Relaxed structures: C2/m CuAl(10-1) on Fm-3m NiSi2(110)

3 cells of CuAl(10-1) on 6 of NiSi2(110), with [111] along [001]; the film is strained by +4.2% and −1.5% in the plane and −0.6% along its normal. The learned potential PET-MAD placed the film on the substrate, for up to three pairs of terminations. DFT then relaxed up to 6 Å on each side of the interface, with the rest of the substrate held and the rest of the film rigid, and the same atoms of each slab alone.

The interface (60 Al, 60 Cu, 42 Ni and 84 Si atoms), relaxed in r2SCAN+rVV10:
246
Lattice="0 10.7491 0 -11.4011 -5.3745 0 0 0 40.32" pbc="T T F"
Si -9.497 -3.946 7.368
Si -9.496 -1.422 7.366
Si -5.696 -1.422 7.366
Si -9.497 1.429 7.368
Si -5.696 1.429 7.368
Si -1.896 1.429 7.368
Si -9.496 3.952 7.366
Si -5.696 3.952 7.366
Si -1.895 3.952 7.366
Si -5.696 6.804 7.368
Si -1.896 6.804 7.368
Si -1.895 9.327 7.366
Ni -11.398 -5.37 7.478
Ni -11.398 0.004 7.478
Ni -7.597 0.004 7.478
Ni -3.797 0.004 7.478
Ni -7.597 5.379 7.478
Ni -3.797 5.379 7.478
Si -11.399 -4.021 9.265
Si -11.4 -1.348 9.264
Si -7.599 -1.348 9.264
Si -3.799 -1.348 9.264
Si -11.399 1.353 9.265
Si -7.598 1.353 9.265
Si -3.798 1.353 9.265
Si -11.4 4.027 9.264
Si -7.599 4.027 9.264
Si -3.799 4.027 9.264
Si -7.598 6.728 9.265
Si -3.798 6.728 9.265
Ni -9.499 -2.685 9.416
Ni -5.699 -2.685 9.416
Ni -9.499 2.69 9.416
Ni -5.699 2.69 9.416
Ni -1.899 2.69 9.416
Ni -1.899 8.064 9.416
Si -9.5 -4.045 11.214
Si -9.501 -1.328 11.216
Si -5.701 -1.328 11.216
Ni -7.601 0.001 11.208
Ni -3.801 0.001 11.208
Ni 0 0.001 11.208
Si -9.5 1.33 11.214
Si -5.7 1.33 11.214
Si -1.899 1.33 11.214
Si -9.501 4.046 11.216
Si -5.701 4.046 11.216
Si -1.9 4.046 11.216
Ni -7.601 5.376 11.208
Ni -3.801 5.376 11.208
Ni 0 5.376 11.208
Si -5.7 6.704 11.214
Si -1.899 6.704 11.214
Si -1.9 9.421 11.216
Ni -9.501 -2.687 13.093
Ni -5.701 -2.687 13.093
Si -7.601 -1.344 13.093
Si -3.8 -1.344 13.093
Si -7.601 1.344 13.093
Si -3.8 1.344 13.093
Si 0 1.344 13.093
Ni -9.501 2.687 13.093
Ni -5.701 2.687 13.093
Ni -1.9 2.687 13.093
Si -7.601 4.031 13.093
Si -3.8 4.031 13.093
Si 0 4.031 13.093
Si -7.601 6.718 13.093
Si -3.8 6.718 13.093
Si 0 6.718 13.093
Ni -1.9 8.062 13.093
Si 0 9.405 13.093
Ni -7.606 0 14.937
Ni 0.001 5.375 14.929
Si -9.505 -4.05 14.974
Si -9.502 -1.35 14.983
Si -5.696 -1.341 15.012
Ni -3.81 0.003 14.978
Si -5.701 1.339 14.986
Si -1.913 1.333 14.985
Si -9.488 1.352 14.994
Si -9.491 4.037 14.994
Si -5.684 4.019 14.99
Si -1.901 4.018 14.991
Ni -7.577 5.382 15.01
Ni -3.788 5.367 14.986
Si -5.679 6.73 15.009
Si -1.901 6.729 15.008
Si -1.923 9.401 15.017
Ni -0.011 10.73 15.003
Ni -9.545 -2.706 16.832
Si -7.622 -1.374 16.813
Si -11.373 1.429 16.768
Ni -5.672 2.66 16.845
Si -0.035 4.024 16.811
Ni -5.708 -2.656 16.88
Si -7.572 1.3 16.884
Si -0.026 1.29 16.942
Ni -9.436 2.694 16.857
Ni -1.915 2.659 16.854
Si -3.783 4.038 16.939
Si -7.554 4.054 16.947
Si -7.605 6.725 16.928
Si -3.811 6.716 16.898
Ni -1.916 8.062 16.886
Si -0.002 9.386 16.944
Si -3.788 -1.324 16.958
Si -3.795 1.287 16.963
Ni -11.399 0.104 18.499
Ni -7.609 -0.122 18.635
Si -9.529 -4.074 18.654
Si -9.613 -1.281 18.705
Si -5.708 3.925 18.724
Si -9.411 3.991 18.738
Si -1.845 4.104 18.739
Si -5.708 6.743 18.745
Ni -3.774 -0.04 18.835
Si -5.724 1.236 18.796
Si -1.839 1.346 18.765
Ni -11.378 5.287 18.816
Ni -3.788 5.427 18.784
Si -9.403 1.351 18.895
Ni -7.552 5.41 18.851
Si -1.868 6.778 18.917
Si -1.899 9.315 19.042
Si -5.646 -1.418 19.107
Al -3.986 7.377 20.432
Al -7.924 -1.507 20.551
Cu -1.579 2.809 20.623
Al -11.331 0.689 20.669
Cu -9.025 -4.034 20.828
Cu -5.259 4.799 20.762
Al -6.327 2.401 20.947
Al -10.172 4.252 21.045
Al -10.584 -2.123 21.146
Al -2.6 0.558 21.055
Al -2.867 4.847 21.247
Cu -8.833 2.068 21.378
Al -6.711 6.687 21.396
Cu -0.089 0.94 21.465
Cu -7.727 4.447 21.454
Cu -1.151 9.355 21.6
Cu -4.91 0.408 21.657
Cu -3.908 2.698 21.689
Cu -5.788 -1.884 21.806
Cu -1.96 7.001 21.938
Cu -9.596 -0.192 22.183
Al -7.216 0.254 22.535
Al -3.435 9.122 22.547
Cu -8.292 -2.37 22.748
Al -10.98 2.203 22.688
Cu -0.675 4.876 22.703
Cu -4.49 6.646 22.704
Al -1.657 2.554 23.01
Al -5.435 4.289 23.058
Al -9.258 6.075 23.071
Al -0.507 -0.021 23.724
Al -8.127 3.547 23.694
Al -4.305 1.712 23.79
Cu -5.296 -0.639 23.993
Cu -1.508 8.381 24.026
Cu -9.061 1.26 24.056
Al -2.544 5.877 24.236
Al -6.319 7.677 24.23
Al -10.154 -1.317 24.325
Cu -7.717 -0.975 24.886
Cu -0.112 6.208 24.899
Cu -3.91 7.989 24.912
Cu -8.687 -3.252 25.089
Al -2.994 -0.563 25.09
Al -6.779 1.215 25.083
Cu -1.113 3.928 25.06
Cu -4.903 5.713 25.07
Cu -2.084 1.617 25.211
Al -10.603 3.029 25.167
Cu -5.9 3.409 25.247
Cu -9.692 5.204 25.249
Al -11.076 -3.455 25.88
Al -3.475 3.711 25.88
Al -7.275 5.503 25.88
Cu -4.497 1.291 26.188
Cu -8.297 3.083 26.188
Cu -0.697 10.249 26.188
Al -5.488 -1.097 26.393
Al -9.288 0.695 26.393
Al -1.687 7.861 26.393
Al -8.121 -1.834 27.164
Al -0.521 5.332 27.164
Al -4.321 7.123 27.164
Cu -9.116 -4.222 27.368
Cu -1.515 2.944 27.368
Cu -5.315 4.735 27.368
Al -2.538 0.523 27.678
Al -6.338 2.315 27.678
Al -10.139 4.106 27.678
Cu -0.119 0.839 28.256
Cu -3.92 2.63 28.256
Cu -7.72 4.422 28.256
Cu -4.923 0.317 28.416
Cu -8.723 2.109 28.416
Cu -1.122 9.275 28.416
Al -10.619 -2.368 28.543
Al -3.019 4.798 28.543
Al -6.819 6.589 28.543
Cu -5.904 -1.982 28.608
Cu -9.704 -0.191 28.608
Cu -2.103 6.975 28.608
Al -3.475 -1.63 29.281
Al -7.275 0.162 29.281
Al -11.076 1.953 29.281
Cu -8.296 -2.27 29.545
Cu -0.695 4.896 29.545
Cu -4.495 6.688 29.545
Al -1.737 2.457 29.758
Al -5.537 4.249 29.758
Al -9.338 6.04 29.758
Al -0.61 -0.126 30.443
Al -4.411 1.666 30.443
Al -8.211 3.457 30.443
Cu -5.337 -0.637 30.683
Cu -9.137 1.154 30.683
Cu -1.537 8.32 30.683
Al -10.147 -1.231 31.157
Al -2.546 5.935 31.157
Al -6.347 7.726 31.157
Cu -7.76 -0.987 31.736
Cu -0.159 6.18 31.736
Cu -3.959 7.971 31.736
Cu -8.751 -3.308 31.753
Cu -1.15 3.858 31.753
Cu -4.95 5.65 31.753
Cu -2.142 1.587 31.982
Cu -5.942 3.378 31.982
Cu -9.742 5.17 31.982
Al -3.074 -0.611 32.139
Al -6.874 1.181 32.139
Al -10.674 2.972 32.139
Al -11.141 -3.545 32.298
Al -3.54 3.621 32.298
Al -7.34 5.412 32.298
Cu -4.536 1.27 32.798
Cu -8.336 3.061 32.798
Cu -0.735 10.227 32.798
Al -5.566 -1.074 33.077
Al -9.366 0.717 33.077
Al -1.766 7.883 33.077

The strained slab of C2/m CuAl(10-1) alone (60 Al and 60 Cu atoms), relaxed in r2SCAN+rVV10:
120
Lattice="0 10.7491 0 -11.4011 -5.3745 0 0 0 25.92" pbc="T T F"
Al -8.027 -1.834 6.608
Al -0.427 5.335 6.607
Al -4.231 7.124 6.608
Cu -9.076 -4.195 6.902
Cu -1.475 2.975 6.909
Cu -5.278 4.763 6.901
Al -2.464 0.63 7.345
Al -6.265 2.42 7.348
Al -10.065 4.211 7.349
Al -10.529 -2.306 7.483
Al -2.932 4.862 7.481
Al -6.731 6.651 7.488
Cu -0.067 0.874 7.735
Cu -3.867 2.666 7.734
Cu -7.668 4.456 7.734
Cu -4.857 0.385 7.93
Cu -8.659 2.175 7.932
Cu -1.057 9.341 7.93
Cu -5.854 -1.947 7.989
Cu -9.654 -0.156 7.991
Cu -2.055 7.011 7.99
Al -7.262 0.102 8.546
Al -11.064 1.892 8.548
Al -3.462 9.06 8.544
Cu -8.289 -2.276 9.031
Cu -0.691 4.884 9.028
Cu -4.49 6.682 9.031
Al -1.598 2.556 9.261
Al -5.4 4.354 9.257
Al -9.198 6.144 9.258
Al -0.476 -0.01 9.956
Al -4.278 1.784 9.956
Al -8.078 3.575 9.957
Cu -5.316 -0.649 10.159
Cu -9.116 1.143 10.16
Cu -1.516 8.309 10.159
Al -10.143 -1.276 10.419
Al -2.542 5.89 10.418
Al -6.343 7.681 10.42
Cu -7.719 -0.953 11.126
Cu -0.118 6.212 11.124
Cu -3.918 8.004 11.126
Al -2.997 -0.564 11.178
Al -6.797 1.227 11.18
Al -10.598 3.018 11.18
Cu -8.707 -3.237 11.302
Cu -1.106 3.928 11.302
Cu -4.906 5.72 11.302
Cu -2.099 1.612 11.462
Cu -5.899 3.404 11.458
Cu -9.7 5.195 11.459
Al -11.085 -3.456 12.065
Al -3.484 3.711 12.065
Al -7.284 5.502 12.065
Cu -4.506 1.291 12.373
Cu -8.306 3.082 12.373
Cu -0.705 10.248 12.373
Al -5.497 -1.097 12.578
Al -9.297 0.694 12.578
Al -1.696 7.86 12.578
Al -8.13 -1.835 13.349
Al -0.53 5.331 13.349
Al -4.33 7.123 13.349
Cu -9.125 -4.223 13.553
Cu -1.524 2.943 13.553
Cu -5.324 4.735 13.553
Al -2.547 0.523 13.863
Al -6.347 2.314 13.863
Al -10.148 4.106 13.863
Cu -0.128 0.838 14.441
Cu -3.929 2.629 14.441
Cu -7.729 4.421 14.441
Cu -4.931 0.317 14.6
Cu -8.732 2.108 14.6
Cu -1.131 9.274 14.6
Al -10.628 -2.369 14.727
Al -3.027 4.797 14.727
Al -6.828 6.589 14.727
Cu -5.912 -1.983 14.793
Cu -9.713 -0.192 14.793
Cu -2.112 6.974 14.793
Al -3.484 -1.63 15.466
Al -7.284 0.161 15.466
Al -11.085 1.953 15.466
Cu -8.305 -2.271 15.73
Cu -0.704 4.895 15.73
Cu -4.504 6.687 15.73
Al -1.746 2.457 15.943
Al -5.546 4.248 15.943
Al -9.347 6.04 15.943
Al -0.619 -0.126 16.628
Al -4.42 1.665 16.628
Al -8.22 3.457 16.628
Cu -5.346 -0.638 16.868
Cu -9.146 1.154 16.868
Cu -1.546 8.32 16.868
Al -10.156 -1.232 17.342
Al -2.555 5.934 17.342
Al -6.356 7.726 17.342
Cu -8.76 -3.308 17.937
Cu -7.769 -0.987 17.921
Cu -1.159 3.858 17.937
Cu -4.959 5.649 17.937
Cu -0.168 6.179 17.921
Cu -3.968 7.971 17.921
Cu -2.151 1.586 18.167
Cu -5.951 3.377 18.167
Cu -9.751 5.169 18.167
Al -3.083 -0.611 18.324
Al -6.883 1.18 18.324
Al -10.683 2.972 18.324
Al -11.15 -3.546 18.483
Al -3.549 3.62 18.483
Al -7.349 5.412 18.483
Cu -4.545 1.269 18.983
Cu -8.345 3.06 18.983
Cu -0.744 10.226 18.983
Al -5.575 -1.075 19.262
Al -9.375 0.717 19.262
Al -1.775 7.883 19.262
